Relaxed point defects in TiSi5N8 (Pm)

Each is one defect in a periodic cell, named by the atoms that it adds and removes. Nearby atoms may have rearranged, and its site needn't be the most stable one. Unless it was free, the lattice is the bulk crystal's, which may come from another functional.

One interstitial N atom (N49Si30Ti6, charge +2, atomic moments summing to 0.7 μB), loosely relaxed in r2SCAN:
85
Lattice="3.8948 -5.8941 -6.6334 3.9327 -5.8941 6.6558 -7.8275 -5.8941 -0.0225" pbc="T T T"
Si -1.43 -10.378 -5.463
Si 1.603 -7.396 -5.092
N -2.913 -10.392 -4.557
N 2.454 -8.875 -4.629
N 2.444 -5.914 -4.604
N -0.016 -10.374 -4.462
N -0.012 -7.387 -4.426
N 4.874 -7.401 -4.438
Si -3.738 -11.82 -3.984
Si -3.685 -8.921 -4.042
Si 4.087 -8.884 -3.955
Si -0.232 -10.351 -2.755
Si -0.443 -4.402 -2.785
Si -0.303 -13.255 -2.683
Si -0.24 -7.332 -2.732
N -3.806 -11.773 -2.255
N -3.549 -8.978 -2.292
N -1.138 -14.723 -2.234
N -1.08 -11.776 -2.212
N 3.983 -8.87 -2.23
N -0.89 -8.841 -2.164
N -3.938 -6.107 -2.201
N -1.135 -5.902 -2.225
N 1.345 -10.311 -2.13
N 1.319 -7.189 -2.065
N 1.261 -13.229 -2.017
N 1.114 -4.186 -2.023
N 1.702 -3.011 -1.994
Ti 2.218 -8.772 -1.569
Ti 2.3 -11.772 -1.544
Ti 2.27 -5.703 -1.543
Si -2.461 -11.818 -1.165
Si -2.23 -8.953 -1.152
Ti -4.643 -8.031 -1.193
Si -2.506 -5.93 -1.166
Si 5.355 -11.817 -1.138
Si 5.322 -8.862 -1.142
N -2.451 -13.286 -0.2
N 5.367 -13.292 -0.183
N -2.355 -10.374 -0.17
N 5.37 -10.341 -0.189
N -2.543 -7.455 -0.22
N -2.487 -4.463 -0.224
N -5.373 -5.998 0.239
N 2.501 -14.771 0.347
N 2.48 -11.824 0.342
N 2.438 -8.875 0.319
N 2.487 -5.902 0.325
N -5.256 -8.836 0.398
Si 2.497 -13.293 1.241
Si 2.459 -10.351 1.215
Si 2.474 -7.395 1.201
Si 2.495 -4.44 1.239
Si -5.369 -7.394 1.319
Si -2.295 -13.31 1.544
Si -2.287 -4.456 1.529
Si -2.292 -10.356 1.578
Si 5.525 -10.345 1.557
Si -2.311 -7.404 1.582
N -1.416 -14.778 2.011
N -1.444 -8.871 2.021
N -1.42 -5.936 1.973
N -1.48 -11.84 2.118
N 1.012 -13.309 2.164
N -3.915 -10.357 2.211
N 0.999 -10.381 2.208
N 3.889 -10.332 2.211
N 1.016 -7.409 2.155
N 3.901 -7.407 2.213
N 1.018 -4.446 2.163
N -3.915 -7.352 2.251
Si 0.221 -5.931 2.645
Si 0.193 -11.864 2.685
Si 0.206 -8.879 2.666
Si -4.263 -10.289 3.885
Si 3.519 -7.406 3.878
N 0.078 -8.925 4.385
N 2.725 -8.841 4.386
N 0.16 -5.951 4.369
N 2.892 -5.912 4.472
N -2.715 -13.532 4.634
N -2.714 -10.229 4.591
Ti -1.896 -11.765 5.012
Ti -1.653 -8.805 5.116
Si 1.392 -8.865 5.495

One interstitial N atom (N49Si30Ti6, charge -2, atomic moments summing to 0.7 μB), loosely relaxed in r2SCAN:
85
Lattice="3.8948 -5.8941 -6.6334 3.9327 -5.8941 6.6558 -7.8275 -5.8941 -0.0225" pbc="T T T"
Si -1.434 -10.314 -5.399
Si 1.59 -7.374 -4.858
N 2.534 -8.909 -4.73
N 2.536 -5.84 -4.726
N -2.901 -10.309 -4.461
N -2.916 -13.267 -4.447
N 0.004 -10.333 -4.427
N -0.096 -7.377 -4.396
Si -3.73 -11.78 -3.954
Si -3.716 -8.838 -3.978
Si 4.096 -8.859 -3.936
N 1.646 -7.37 -2.842
Si -0.317 -13.26 -2.698
Si -0.323 -10.316 -2.726
Si -0.319 -4.427 -2.707
Si -0.15 -7.371 -2.583
N -1.114 -8.861 -2.255
N -3.813 -8.827 -2.256
N -3.824 -5.903 -2.267
N -1.12 -5.885 -2.258
N -1.114 -14.734 -2.193
N -3.862 -11.766 -2.236
N -1.124 -11.792 -2.216
N 3.962 -8.856 -2.221
N 1.243 -13.243 -2.006
N 1.226 -10.305 -2.017
N 1.224 -4.437 -1.984
Ti 2.255 -11.755 -1.525
Ti -5.566 -8.884 -1.528
Ti 2.123 -8.751 -1.498
Ti 2.126 -5.993 -1.489
Si -2.526 -11.783 -1.169
Si -2.458 -8.842 -1.18
Si -2.468 -5.902 -1.19
Si 5.34 -11.82 -1.089
Si 5.29 -8.843 -1.149
N 0.761 -7.369 -0.95
N -2.463 -13.259 -0.194
N -2.451 -10.308 -0.188
N 5.348 -10.307 -0.183
N -2.452 -7.372 -0.204
N -2.479 -4.446 -0.213
N 5.353 -13.273 -0.111
N -5.345 -5.904 0.349
N 2.468 -14.742 0.352
N 2.48 -11.782 0.356
N -5.33 -8.847 0.36
N 2.572 -8.849 0.39
N 2.577 -5.886 0.398
Si 2.478 -13.26 1.259
Si 2.525 -10.314 1.257
Si -5.346 -7.374 1.252
Si 2.514 -7.37 1.258
Si 2.517 -4.431 1.275
Si -2.286 -7.371 1.548
Si -2.269 -4.437 1.526
Si -2.293 -13.261 1.555
Si -2.292 -10.309 1.56
Si 5.554 -10.313 1.555
N -1.431 -14.731 2.023
N -1.44 -11.78 2.03
N -1.427 -8.841 2.039
N -1.417 -5.912 2.024
N 0.971 -13.259 2.137
N 1.02 -10.314 2.167
N -3.904 -7.369 2.23
N 1.034 -7.375 2.188
N 1.044 -4.435 2.208
N -3.894 -10.296 2.258
N 3.945 -10.32 2.256
N 3.937 -7.362 2.28
Si 0.214 -11.788 2.668
Si 0.231 -8.842 2.684
Si 0.232 -5.905 2.69
Si -4.209 -10.315 3.955
Si 3.632 -7.374 3.973
N 0.121 -8.85 4.406
N 0.128 -5.926 4.409
N 2.826 -8.838 4.46
N 2.842 -5.901 4.485
N -2.632 -13.288 4.643
N -2.644 -10.318 4.638
Ti -1.641 -11.799 5.12
Ti -1.642 -8.83 5.108
Si 1.448 -8.826 5.536

One interstitial Ti atom (N48Si30Ti7, charge +4), loosely relaxed in r2SCAN:
85
Lattice="3.8948 -5.8941 -6.6334 3.9327 -5.8941 6.6558 -7.8275 -5.8941 -0.0225" pbc="T T T"
Si -1.418 -10.322 -5.388
Si 1.614 -7.352 -5.063
N 2.439 -5.889 -4.557
N -2.909 -13.248 -4.534
N -2.899 -10.32 -4.464
N 2.439 -8.828 -4.456
N 0.006 -10.3 -4.353
N 0.007 -7.36 -4.36
Si -3.717 -11.79 -3.991
Si -3.723 -8.843 -4.022
Si 4.176 -8.838 -4.027
Si -0.333 -4.378 -2.751
Si -0.285 -13.268 -2.729
Si -0.355 -10.351 -2.694
Si -0.365 -7.309 -2.702
N -3.868 -11.855 -2.253
N 4.148 -8.882 -2.301
N -3.847 -8.843 -2.297
N -1.139 -5.841 -2.268
N -1.023 -14.738 -2.197
N -1.129 -11.819 -2.24
N 1.298 -13.214 -2.069
N -1.087 -8.833 -2.072
N 1.22 -4.432 -2.047
Ti 2.416 -8.808 -1.735
N 1.041 -10.179 -1.635
Ti -5.616 -8.833 -1.585
N 1.01 -7.466 -1.619
Ti 2.256 -11.754 -1.53
Ti 2.194 -5.886 -1.52
Si -2.5 -11.834 -1.18
Si -2.611 -8.833 -1.163
Si -2.482 -5.838 -1.177
Si 5.367 -11.79 -1.146
Si 5.441 -8.86 -1.132
N -2.47 -13.284 -0.207
N 5.4 -13.255 -0.154
N -2.379 -10.313 -0.227
N 5.378 -10.324 -0.183
Ti 0.147 -8.827 -0.217
N -2.354 -7.355 -0.216
N -2.426 -4.392 -0.173
N 2.349 -8.833 0.239
N 2.543 -11.816 0.327
N -5.28 -8.824 0.287
N -5.27 -5.876 0.321
N 2.543 -5.866 0.317
N 2.543 -14.74 0.388
Si 2.526 -10.334 1.202
Si -5.311 -7.355 1.195
Si 2.536 -7.336 1.207
Si 2.528 -4.393 1.219
Si 2.52 -13.271 1.267
Si -2.285 -13.275 1.539
Si -2.292 -10.347 1.542
Si 5.545 -10.311 1.565
Si -2.298 -7.334 1.554
Si -2.291 -4.401 1.574
N -1.327 -8.839 1.836
N -1.432 -14.738 2.009
N -1.431 -11.801 2.004
N 0.959 -10.285 2.012
N 0.959 -7.385 2.008
N -1.452 -5.872 2.062
N 1.025 -4.427 2.1
N 1.034 -13.262 2.17
N -3.887 -10.306 2.201
N 3.908 -10.272 2.201
N -3.891 -7.377 2.205
N 3.913 -7.386 2.211
Si 0.205 -11.801 2.646
Si 0.212 -5.876 2.636
Si 0.237 -8.836 2.718
Si -4.165 -10.319 3.908
Si 3.623 -7.354 3.924
N 0.132 -11.745 4.371
N 0.119 -8.821 4.405
N 2.803 -8.816 4.401
N 0.123 -5.903 4.37
N 2.838 -5.882 4.412
N -2.582 -10.283 4.547
N -2.645 -13.24 4.583
Ti -1.63 -11.773 5.095
Ti -1.642 -8.817 5.152
Si 1.464 -8.819 5.509

One interstitial Ti atom (N48Si30Ti7, charge +3, atomic moments summing to 0.9 μB), loosely relaxed in r2SCAN:
85
Lattice="3.8948 -5.8941 -6.6334 3.9327 -5.8941 6.6558 -7.8275 -5.8941 -0.0225" pbc="T T T"
Si -1.426 -10.316 -5.4
Si 1.606 -7.35 -5.056
N 2.438 -5.888 -4.554
N -2.915 -13.245 -4.542
N -2.905 -10.313 -4.475
N -0.01 -10.296 -4.367
N 2.433 -8.831 -4.424
N -0.006 -7.362 -4.373
Si -3.715 -11.784 -3.99
Si -3.722 -8.837 -4.014
Si 4.191 -8.838 -4.017
Si -0.292 -13.265 -2.716
Si -0.347 -10.349 -2.698
Si -0.354 -7.317 -2.705
Si -0.33 -4.386 -2.744
N -3.848 -11.829 -2.26
N 4.165 -8.871 -2.299
N -3.833 -8.833 -2.29
N -1.133 -5.851 -2.251
N -1.024 -14.738 -2.185
N -1.128 -11.811 -2.226
N 1.288 -13.222 -2.055
N -1.07 -8.834 -2.057
N 1.227 -4.429 -2.05
Ti 2.381 -8.823 -1.859
N 1.109 -10.227 -1.759
N 1.086 -7.437 -1.747
Ti -5.606 -8.835 -1.584
Ti 2.27 -11.768 -1.534
Ti 2.215 -5.885 -1.531
Si -2.501 -11.816 -1.168
Si -2.484 -5.851 -1.164
Si 5.368 -11.79 -1.144
Si 5.43 -8.855 -1.128
Si -2.592 -8.831 -1.148
N -2.463 -13.276 -0.202
N -2.415 -10.311 -0.205
N 5.382 -10.324 -0.177
Ti 0.247 -8.829 -0.203
N -2.393 -7.353 -0.196
N -2.421 -4.393 -0.167
N 5.405 -13.259 -0.148
N 2.363 -8.835 0.206
N 2.536 -11.806 0.331
N -5.29 -8.827 0.293
N -5.283 -5.874 0.316
N 2.537 -5.874 0.316
N 2.529 -14.733 0.375
Si 2.523 -10.318 1.193
Si -5.314 -7.352 1.194
Si 2.531 -7.352 1.192
Si 2.523 -4.403 1.217
Si 2.51 -13.264 1.258
Si -2.288 -13.269 1.543
Si -2.303 -10.332 1.56
Si 5.541 -10.308 1.571
Si -2.31 -7.344 1.572
Si -2.298 -4.409 1.582
N -1.395 -8.836 1.941
N -1.434 -14.734 2.017
N -1.439 -11.794 2.018
N 0.961 -10.276 2.024
N 0.959 -7.396 2.015
N -1.456 -5.877 2.071
N 1.017 -4.431 2.093
N 1.027 -13.254 2.167
N -3.905 -10.311 2.211
N 3.904 -10.273 2.205
N -3.91 -7.366 2.217
N 3.907 -7.391 2.209
Si 0.206 -11.788 2.648
Si 0.215 -5.887 2.636
Si 0.211 -8.836 2.718
Si -4.173 -10.318 3.916
Si 3.622 -7.359 3.923
N 0.136 -11.74 4.373
N 0.126 -8.823 4.413
N 2.811 -8.82 4.412
N 0.137 -5.909 4.366
N 2.841 -5.887 4.422
N -2.643 -13.248 4.577
N -2.595 -10.297 4.566
Ti -1.628 -11.779 5.088
Ti -1.643 -8.823 5.137
Si 1.467 -8.823 5.511

One interstitial Si atom (N48Si31Ti6, charge +4), loosely relaxed in r2SCAN:
85
Lattice="3.8948 -5.8941 -6.6334 3.9327 -5.8941 6.6558 -7.8275 -5.8941 -0.0225" pbc="T T T"
Si -1.424 -10.319 -5.447
Si 1.607 -7.414 -5.094
N 2.486 -5.932 -4.655
N 2.466 -8.86 -4.619
N -2.908 -13.264 -4.487
N -2.925 -10.318 -4.516
N -0.016 -10.322 -4.439
N 0.001 -7.336 -4.407
Si -3.701 -11.804 -4.006
Si 4.116 -8.853 -3.99
Si -3.615 -8.844 -3.946
Si -0.296 -13.239 -2.695
Si -0.303 -10.32 -2.74
Si -0.298 -7.404 -2.717
Si -0.453 -4.524 -2.624
N -3.852 -11.76 -2.279
N 4.008 -8.84 -2.27
N -3.851 -5.91 -2.262
N -1.084 -14.718 -2.213
N -1.114 -11.772 -2.244
N -1.099 -8.851 -2.232
N -3.811 -8.843 -2.236
N -1.141 -5.965 -2.173
N 1.247 -4.251 -2.198
N 1.247 -13.251 -1.98
N 1.252 -10.298 -2.038
N 1.264 -7.314 -2.029
Ti 2.256 -8.828 -1.57
Ti 2.239 -5.844 -1.559
Ti 2.24 -11.774 -1.516
Ti -5.454 -8.832 -1.357
Si 5.276 -11.803 -1.156
Si -2.485 -11.744 -1.211
Si 5.336 -8.831 -1.205
Si -2.437 -8.838 -1.139
Si -2.545 -5.922 -1.121
N -2.456 -13.24 -0.272
N 5.371 -13.266 -0.187
N -2.46 -10.311 -0.202
N 5.35 -10.31 -0.232
N -2.482 -7.383 -0.181
N -2.457 -4.432 -0.209
N 2.513 -14.727 0.343
N 2.536 -8.841 0.329
N -5.347 -5.924 0.284
N 2.543 -5.897 0.339
N 2.566 -11.764 0.382
N -5.29 -8.855 0.437
Si 2.521 -13.259 1.239
Si 2.485 -10.288 1.219
Si 2.471 -7.386 1.2
Si -5.303 -7.343 1.283
Si 2.519 -4.462 1.311
Si -2.204 -13.12 1.381
Si 5.618 -10.448 1.415
Si -2.273 -10.275 1.543
Si -2.287 -4.436 1.548
Si -2.279 -7.362 1.566
N -1.49 -14.733 2.041
N -1.386 -11.751 1.981
N -1.412 -8.831 2.023
N -1.422 -5.899 2.007
N 1.021 -13.261 2.163
N -3.875 -10.377 2.245
N 1.069 -10.307 2.208
N -3.884 -7.356 2.245
N 1.058 -7.365 2.188
N 1.025 -4.439 2.171
N 3.995 -10.201 2.298
N 3.99 -7.468 2.274
Si 0.248 -11.776 2.671
Si 0.228 -8.834 2.679
Si 0.205 -5.897 2.66
Si 4.942 -8.84 3.135
Si -4.183 -10.271 3.935
Si 3.477 -7.267 4.01
N -2.654 -13.436 4.41
N 0.115 -8.849 4.389
N 2.803 -8.841 4.407
N 0.09 -5.917 4.377
N 2.813 -5.828 4.488
N -2.627 -10.345 4.614
Ti -1.676 -11.835 5.056
Ti -1.639 -8.841 5.101
Si 1.396 -8.853 5.515

One interstitial Si atom (N48Si31Ti6, charge +3, atomic moments summing to 0.8 μB), loosely relaxed in r2SCAN:
85
Lattice="3.8948 -5.8941 -6.6334 3.9327 -5.8941 6.6558 -7.8275 -5.8941 -0.0225" pbc="T T T"
Si -1.419 -10.322 -5.443
Si 1.608 -7.408 -5.098
N 2.489 -5.926 -4.672
N 2.468 -8.855 -4.624
N -2.912 -13.258 -4.473
N -2.923 -10.315 -4.526
N -0.01 -10.313 -4.434
N 0.004 -7.331 -4.408
Si -3.706 -11.796 -4.005
Si 4.117 -8.851 -3.987
Si -3.609 -8.841 -3.952
Si -0.287 -13.244 -2.689
Si -0.287 -10.315 -2.735
Si -0.28 -7.383 -2.711
Si -0.46 -4.51 -2.643
N -3.843 -11.756 -2.282
N -3.764 -8.836 -2.258
N 4.007 -8.838 -2.269
N -3.854 -5.905 -2.269
N -1.077 -14.727 -2.21
N -1.099 -11.769 -2.235
N -1.063 -8.841 -2.219
N -1.15 -5.955 -2.187
N 1.212 -4.235 -2.236
N 1.251 -13.267 -1.97
N 1.271 -10.29 -2.045
N 1.275 -7.259 -2.027
Ti 2.247 -8.789 -1.582
Ti 2.241 -11.778 -1.519
Ti 2.253 -5.759 -1.543
Ti -5.391 -8.85 -1.31
Si 5.276 -11.807 -1.161
Si -2.482 -11.742 -1.214
Si -2.42 -8.834 -1.153
Si 5.337 -8.833 -1.21
Si -2.548 -5.92 -1.133
N -2.453 -13.242 -0.277
N 5.358 -13.269 -0.19
N -2.45 -10.306 -0.205
N 5.349 -10.311 -0.238
N -2.473 -7.38 -0.185
N -2.467 -4.433 -0.21
N 2.521 -14.729 0.347
N 2.513 -8.836 0.315
N -5.334 -5.925 0.311
N 2.561 -11.764 0.375
N 2.542 -5.894 0.361
N -5.288 -8.855 0.503
Si 2.524 -13.257 1.235
Si 2.479 -10.283 1.208
Si 2.467 -7.385 1.197
Si -5.304 -7.345 1.298
Si 2.519 -4.461 1.328
Si -2.224 -13.125 1.384
Si 5.599 -10.444 1.414
Si -2.276 -10.281 1.542
Si -2.287 -4.434 1.544
Si -2.282 -7.362 1.563
N -1.491 -14.734 2.035
N -1.388 -11.757 1.97
N -1.419 -8.833 2.021
N -1.424 -5.898 2.006
N 1.02 -13.257 2.144
N 1.057 -10.307 2.194
N 1.046 -7.37 2.183
N 1.019 -4.443 2.185
N -3.867 -10.385 2.26
N 3.977 -10.199 2.268
N 3.976 -7.476 2.255
N -3.876 -7.344 2.257
Si 0.242 -11.779 2.668
Si 0.22 -8.837 2.679
Si 0.202 -5.9 2.661
Si 4.969 -8.845 3.168
Si -4.171 -10.292 3.949
Si 3.476 -7.286 3.999
N -2.683 -13.46 4.39
N 0.089 -8.854 4.387
N 2.757 -8.843 4.396
N 0.087 -5.924 4.377
N 2.8 -5.844 4.476
N -2.63 -10.4 4.648
Ti -1.67 -11.919 5.082
Ti -1.658 -8.878 5.11
Si 1.378 -8.855 5.505

N in place of one Ti atom (N49Si30Ti5, charge +1), loosely relaxed in r2SCAN:
84
Lattice="3.8948 -5.8941 -6.6334 3.9327 -5.8941 6.6558 -7.8275 -5.8941 -0.0225" pbc="T T T"
Si -1.423 -10.314 -5.419
Si 1.65 -7.349 -5.09
N 2.473 -8.826 -4.579
N 2.492 -5.893 -4.636
N -2.9 -13.263 -4.52
N -2.899 -10.314 -4.505
N 0.002 -10.31 -4.41
N 0.048 -7.354 -4.351
Si -3.676 -8.841 -4.015
Si 4.146 -8.832 -3.992
Si -3.715 -11.788 -3.91
Si -0.266 -13.24 -2.718
Si -0.244 -10.293 -2.697
Si -0.334 -7.305 -2.677
Si -0.337 -4.482 -2.684
N -3.846 -11.812 -2.254
N 4.072 -8.898 -2.267
N -3.751 -8.806 -2.285
N -1.046 -14.741 -2.243
N -1.027 -11.76 -2.185
N -1.012 -8.804 -2.163
N -1.199 -5.892 -2.249
N 1.355 -10.171 -2.052
N 1.317 -13.223 -2.048
Ti -5.492 -9.015 -1.62
Ti 2.349 -8.673 -1.57
N 1.132 -7.054 -1.595
N 1.134 -4.739 -1.609
Ti 2.301 -11.722 -1.543
Si -2.525 -11.788 -1.241
Si 5.394 -11.798 -1.154
Si -2.443 -8.835 -1.16
Si 5.403 -8.847 -1.161
Si -2.552 -5.886 -1.15
N 1.462 -5.895 -1.04
N -2.426 -13.272 -0.232
N 5.404 -13.268 -0.181
N -2.45 -10.315 -0.232
N 5.415 -10.321 -0.19
N -2.453 -7.357 -0.203
N -2.444 -4.413 -0.198
N 2.251 -5.894 0.08
N -5.313 -8.803 0.241
N 2.545 -14.726 0.34
N 2.555 -8.881 0.297
N -5.32 -5.881 0.281
N 2.579 -11.792 0.354
Si 2.476 -7.416 1.169
Si -5.324 -7.34 1.198
Si 2.471 -4.366 1.152
Si 2.549 -13.265 1.256
Si 2.548 -10.332 1.257
Si -2.271 -13.264 1.503
Si -2.282 -10.326 1.498
Si -2.285 -7.366 1.544
Si 5.59 -10.332 1.555
Si -2.284 -4.411 1.559
N -1.424 -14.742 2.043
N -1.427 -11.793 1.995
N -1.431 -8.85 2.003
N -1.422 -5.89 2.02
N 1.046 -13.251 2.149
N -3.946 -10.376 2.117
N 1.041 -10.313 2.14
N 1.017 -7.366 2.092
N 1.021 -4.429 2.089
N -3.901 -7.375 2.201
N 3.893 -7.321 2.153
N 3.981 -10.306 2.295
Si 0.222 -11.786 2.647
Si 0.221 -8.848 2.641
Si 0.225 -5.894 2.648
Si -4.183 -10.331 3.857
Si 3.662 -7.402 3.891
N 0.079 -11.769 4.376
N 0.156 -8.822 4.364
N 0.169 -5.899 4.37
N 2.893 -5.927 4.427
N -2.574 -13.435 4.501
N -2.606 -10.333 4.513
N 2.889 -8.876 4.451
Ti -1.683 -11.861 5.054
Ti -1.618 -8.847 5.079
Si 1.469 -8.841 5.486

N in place of one Ti atom (N49Si30Ti5, charge -1), loosely relaxed in r2SCAN:
84
Lattice="3.8948 -5.8941 -6.6334 3.9327 -5.8941 6.6558 -7.8275 -5.8941 -0.0225" pbc="T T T"
Si -1.433 -10.32 -5.418
Si 1.612 -7.353 -5.102
N 2.468 -5.896 -4.653
N 2.454 -8.823 -4.601
N -2.921 -13.273 -4.534
N -2.92 -10.309 -4.538
N -0.034 -7.354 -4.46
N -0.01 -10.301 -4.407
Si -3.709 -8.859 -3.997
Si 4.121 -8.828 -3.965
Si -3.712 -11.79 -3.936
Si -0.422 -7.323 -2.793
Si -0.419 -4.476 -2.794
Si -0.27 -13.235 -2.693
Si -0.251 -10.28 -2.687
N -3.726 -11.78 -2.304
N -3.793 -8.832 -2.265
N -3.864 -5.904 -2.265
N -1.246 -5.898 -2.297
N -1.051 -14.728 -2.186
N -1.078 -8.808 -2.208
N 4.029 -8.827 -2.234
N 1.32 -13.232 -2.058
N -0.993 -11.752 -2.137
N 1.333 -10.11 -2.04
N -6.519 -7.599 -2.002
N 1.132 -7.05 -2.048
N 1.132 -4.75 -2.039
N 1.68 -5.902 -1.758
Ti 2.259 -11.685 -1.591
Ti -5.515 -9.13 -1.526
Ti 2.302 -8.573 -1.522
Si -2.52 -11.778 -1.195
Si 5.376 -11.798 -1.155
Si -2.471 -8.844 -1.15
Si -2.551 -5.899 -1.154
Si 5.371 -8.823 -1.14
N -2.42 -13.265 -0.189
N 5.385 -13.277 -0.194
N -2.421 -10.298 -0.188
N 5.387 -10.318 -0.198
N -2.451 -7.361 -0.189
N -2.459 -4.432 -0.188
N 2.508 -14.74 0.323
N 2.47 -11.773 0.301
N -5.299 -8.877 0.322
N 2.487 -8.798 0.337
N -5.307 -5.911 0.323
N 2.555 -5.889 0.43
Si 2.474 -13.255 1.188
Si 2.473 -10.292 1.188
Si -5.328 -7.393 1.218
Si 2.522 -7.295 1.252
Si 2.524 -4.485 1.255
Si 5.546 -10.331 1.549
Si -2.29 -13.274 1.552
Si -2.291 -10.313 1.555
Si -2.29 -7.364 1.568
Si -2.289 -4.414 1.568
N -1.433 -14.761 2.037
N -1.437 -11.795 2.028
N -1.425 -8.836 2.036
N -1.426 -5.885 2.044
N 1.01 -13.262 2.147
N 1.012 -10.317 2.15
N 3.899 -10.323 2.195
N -3.907 -7.361 2.225
N 1.023 -7.378 2.187
N 1.02 -4.4 2.187
N -3.879 -10.28 2.255
N 3.949 -7.418 2.277
Si 0.203 -11.791 2.666
Si 0.225 -8.837 2.667
Si 0.247 -5.889 2.661
Si -4.163 -10.324 3.939
Si 3.689 -7.431 3.966
N 0.141 -8.866 4.389
N 0.145 -5.891 4.39
N 2.85 -8.891 4.453
N 2.898 -5.936 4.469
N -2.608 -10.375 4.636
Ti -1.679 -11.916 5.11
Ti -1.628 -8.858 5.073
Si 1.455 -8.859 5.493

N in place of one Ti atom (N49Si30Ti5, charge -3), loosely relaxed in r2SCAN:
84
Lattice="3.8948 -5.8941 -6.6334 3.9327 -5.8941 6.6558 -7.8275 -5.8941 -0.0225" pbc="T T T"
Si -1.432 -10.33 -5.424
Si 1.633 -7.359 -5.112
N 2.495 -5.903 -4.693
N 2.48 -8.836 -4.636
N -2.908 -13.27 -4.524
N -2.913 -10.322 -4.533
N 0 -10.316 -4.429
N 0.014 -7.377 -4.439
Si -3.695 -8.857 -3.995
Si 4.146 -8.844 -3.975
Si -3.724 -11.797 -3.916
Si -0.273 -13.231 -2.696
Si -0.278 -10.29 -2.708
Si -0.34 -7.338 -2.742
Si -0.334 -4.469 -2.742
N -1.274 -5.9 -2.412
N -3.837 -11.781 -2.278
N -3.802 -8.825 -2.291
N -1.116 -8.826 -2.271
N 4.042 -8.848 -2.268
N -1.047 -14.731 -2.196
N -1.057 -11.764 -2.186
N 1.302 -13.208 -2.025
N 1.287 -10.137 -2.042
N -6.55 -7.578 -1.997
N 1.103 -7.077 -1.834
N 1.103 -4.739 -1.827
Ti 2.265 -11.654 -1.566
Ti -5.56 -9.168 -1.524
Ti 2.263 -8.546 -1.528
Si -2.581 -11.78 -1.21
Si 5.369 -11.796 -1.179
Si -2.486 -8.845 -1.198
Si 5.354 -8.831 -1.17
Si -2.521 -5.899 -1.213
N 0.935 -5.907 -1.076
N -2.413 -13.272 -0.214
N 5.383 -13.276 -0.21
N -2.414 -10.293 -0.211
N 5.391 -10.322 -0.211
N -2.436 -7.357 -0.225
N -2.447 -4.431 -0.226
N 2.526 -14.738 0.335
N 2.52 -11.77 0.333
N -5.273 -8.871 0.339
N 2.533 -8.807 0.347
N -5.305 -5.917 0.326
N 2.776 -5.886 0.414
Si 2.513 -13.254 1.218
Si 2.519 -10.282 1.214
Si -5.317 -7.398 1.216
Si 2.573 -7.3 1.223
Si 2.574 -4.479 1.234
Si -2.272 -13.278 1.528
Si -2.273 -10.31 1.529
Si 5.567 -10.334 1.541
Si -2.279 -7.358 1.532
Si -2.281 -4.416 1.535
N -1.408 -14.759 2.002
N -1.42 -11.793 2.001
N -1.41 -8.826 2.005
N -1.419 -5.883 2.016
N 1.014 -13.264 2.115
N 1.017 -10.308 2.119
N 1.046 -7.359 2.134
N 1.049 -4.419 2.138
N 3.95 -10.316 2.222
N -3.886 -7.355 2.221
N -3.846 -10.26 2.262
N 3.978 -7.423 2.273
Si 0.245 -8.824 2.634
Si 0.255 -5.887 2.632
Si 0.227 -11.788 2.654
Si -4.149 -10.317 3.938
Si 3.683 -7.427 3.953
N 0.069 -11.787 4.369
N 2.817 -8.872 4.398
N 0.134 -8.847 4.357
N 0.15 -5.896 4.358
N 2.893 -5.923 4.447
N -2.605 -10.363 4.651
Ti -1.678 -11.93 5.11
Ti -1.624 -8.841 5.083
Si 1.454 -8.852 5.457

N in place of one Ti atom (N49Si30Ti5, charge -5), loosely relaxed in r2SCAN:
84
Lattice="3.8948 -5.8941 -6.6334 3.9327 -5.8941 6.6558 -7.8275 -5.8941 -0.0225" pbc="T T T"
Si -1.449 -10.342 -5.367
Si 1.624 -7.385 -5.093
N 2.546 -5.982 -4.797
N 2.489 -8.871 -4.647
N -2.92 -10.317 -4.486
N -2.91 -13.264 -4.447
N -0.001 -10.325 -4.386
N -0.009 -7.383 -4.441
Si -3.728 -8.834 -3.985
Si -3.777 -11.778 -3.888
Si 4.129 -8.839 -3.934
N 1.988 -4.12 -3.184
Si -0.375 -4.512 -2.755
Si -0.293 -13.274 -2.657
Si -0.261 -10.321 -2.659
Si -0.242 -7.381 -2.704
N -3.74 -8.697 -2.272
N -3.836 -11.701 -2.247
N -1.067 -8.86 -2.194
N 4.047 -8.859 -2.24
N -1.181 -5.96 -2.241
N -1.055 -14.769 -2.143
N -1.047 -11.797 -2.137
N 1.28 -7.357 -2.108
N 1.172 -4.725 -2.142
N 1.29 -13.297 -2.009
N 1.307 -10.267 -2.008
N -6.557 -7.592 -1.864
Ti 2.265 -11.76 -1.548
Ti -5.454 -9.325 -1.548
Ti 2.262 -8.643 -1.516
Si -2.591 -11.776 -1.206
Si -2.465 -8.834 -1.176
Si -2.519 -5.927 -1.17
Si 5.367 -11.796 -1.103
Si 5.332 -8.864 -1.111
N 5.338 -13.313 -0.194
N -2.507 -13.243 -0.232
N -2.44 -10.294 -0.184
N -2.442 -7.368 -0.165
N -2.47 -4.451 -0.192
N 5.353 -10.335 -0.14
N 2.454 -11.787 0.33
N 2.499 -14.756 0.372
N -5.295 -8.877 0.411
N 2.458 -8.801 0.398
N -5.301 -5.93 0.387
N 2.559 -5.88 0.437
Si 2.501 -13.254 1.246
Si 2.467 -10.289 1.209
Si -5.342 -7.423 1.268
Si 2.538 -7.302 1.25
Si 2.526 -4.474 1.273
Si -2.25 -13.259 1.484
Si -2.294 -10.314 1.555
Si -2.297 -7.371 1.58
Si -2.285 -4.43 1.564
N -1.237 -14.629 1.676
Si 5.589 -10.3 1.753
N -1.416 -11.776 2
N -1.428 -8.837 2.041
N -1.424 -5.901 2.053
N 1.049 -13.234 2.174
N 3.841 -10.366 2.201
N 0.989 -10.316 2.159
N 1.026 -7.374 2.21
N 1.026 -4.424 2.215
N -3.864 -10.301 2.294
N -3.897 -7.363 2.27
N 3.998 -7.423 2.292
Si 0.216 -11.794 2.685
Si 0.225 -8.837 2.677
Si 0.249 -5.896 2.693
Si -4.165 -10.362 3.974
Si 3.72 -7.465 3.997
N 0.083 -11.763 4.401
N 0.102 -8.875 4.397
N 2.8 -8.903 4.426
N 0.148 -5.916 4.412
N 2.88 -5.958 4.487
N -2.618 -10.43 4.687
Ti -1.647 -8.91 5.129
Ti -1.666 -11.98 5.171
Si 1.439 -8.871 5.482
